Relaxed surfaces of AsTeCl (R3m)

Miller indices refer to the conventional cell with roughly a = 3.9 Å, c = 18.7 Å. A slab's termination, or an adsorbate's site, needn't be the most stable one. Unless it was free, the lattice is the bulk crystal's, which may come from another functional.

A (0001) slab (3 As, 3 Cl and 3 Te atoms), relaxed in r2SCAN+rVV10 with the first 3 atoms held:
9
Lattice="3.8842 0 0 -1.9421 3.3638 0 0 0 29.9292" pbc="T T F"
Te 0 2.243 13.346
As 1.942 1.121 14.943
Cl 0 0 16.584
Te 0 0 7.005
As 0 2.243 8.602
Cl 1.942 1.121 10.172
Te 1.942 1.121 19.746
As 0 0 21.352
Cl 0 2.243 22.91

A (11-20) slab (16 As, 16 Cl and 16 Te atoms), relaxed in r2SCAN+rVV10 with the first 18 atoms held:
48
Lattice="6.6078 0 0 2.0415 12.6566 0 0 0 29.7967" pbc="T T F"
Cl 1.176 1.616 12.956
As 5.479 3.169 12.956
Te 3.216 4.736 12.956
Cl 5.501 7.945 12.956
As 3.196 9.497 12.956
Te 7.541 11.065 12.956
As 0.013 0.005 14.898
Te 4.358 1.572 14.898
Cl 6.642 4.78 14.898
As 4.338 6.333 14.898
Te 2.075 7.9 14.898
Cl 4.359 11.109 14.898
Cl 1.176 1.616 16.84
As 5.479 3.169 16.84
Te 3.216 4.736 16.84
Cl 5.501 7.945 16.84
As 3.196 9.497 16.84
Te 7.541 11.065 16.84
Te 4.568 1.936 6.915
Cl 4.528 10.799 7.053
As 6.586 0.282 7.171
Cl 1.261 1.482 8.532
Cl 5.548 8.099 8.839
As 3.72 9.542 8.811
Te 7.688 11.202 8.944
As 5.24 3.302 9.029
Te 3.082 4.735 9.097
Cl 4.526 10.844 10.456
Te 4.358 1.583 11.005
As 4.198 6.288 10.98
Te 2.092 7.938 11.015
As 8.543 12.648 11.016
Cl 6.629 4.729 11.183
Cl 4.346 11.057 18.613
Te 4.375 1.61 18.782
As 4.219 6.319 18.78
Te 2.075 7.911 18.792
As 8.522 12.617 18.817
Cl 6.809 4.516 19.341
Te 7.407 11.064 20.7
As 2.957 9.631 20.768
Te 3.363 4.874 20.853
Cl 1.224 1.771 20.958
As 6.004 3.213 20.986
Cl 5.586 7.811 21.265
As 4.303 6.61 22.626
Cl 6.811 4.471 22.744
Te 2.285 8.264 22.881

A (01-18) slab (8 As, 8 Cl and 8 Te atoms), relaxed in r2SCAN+rVV10 with the first 12 atoms held:
24
Lattice="3.8842 0 0 0 10.9132 0 0 0 31.6097" pbc="T T F"
Te 1.942 5.257 12.878
As 1.942 8.01 12.913
Cl 1.942 10.788 12.985
Te 0 2.492 14.793
As 0 5.245 14.829
Cl 0 8.023 14.9
As 1.942 2.48 16.745
Te 1.942 10.641 16.709
Cl 1.942 5.258 16.816
Te 0 7.876 18.625
Cl 0 2.493 18.732
As 0 10.628 18.661
Te 0 2.589 6.888
As 1.942 2.578 8.696
Te 1.942 10.839 9.083
As 0 0.018 11.038
Te 0 8.029 10.98
Cl 0 2.508 11.079
Te 1.942 5.1 20.479
As 1.942 7.738 20.497
Cl 1.942 10.654 20.554
As 0 4.98 22.568
Cl 0 7.166 22.931
Cl 1.942 4.67 24.264

A (1 0 -1 10) slab (10 As, 10 Cl and 10 Te atoms), relaxed in r2SCAN+rVV10 with the first 14 atoms held:
30
Lattice="3.8842 0 0 0 12.8202 0 0 0 30.6825" pbc="T T F"
Cl 1.942 2.835 12.023
Te 0 9.182 12.136
As 0 1.059 12.914
Cl 0 5.777 13.654
Te 1.942 12.124 13.767
As 1.942 4.001 14.545
Cl 1.942 8.719 15.284
Te 0 2.246 15.398
As 0 6.943 16.176
Cl 0 11.661 16.915
Te 1.942 5.188 17.029
As 1.942 9.885 17.807
Cl 1.942 1.783 18.546
Te 0 8.13 18.66
Cl 0 7.174 7.181
As 1.942 4.853 8.106
Te 0 3.207 8.815
Cl 1.942 9.943 8.793
As 0 8.027 9.351
Te 1.942 6.32 10.34
Cl 0 0.045 10.547
As 1.942 10.863 11.253
As 0 12.773 19.25
Te 1.942 11.096 20.258
Cl 0 5.201 20.568
As 1.942 2.776 21.139
Te 0 1.121 21.856
Cl 1.942 7.652 22.058
As 0 5.927 22.662
Te 1.942 4.083 23.526
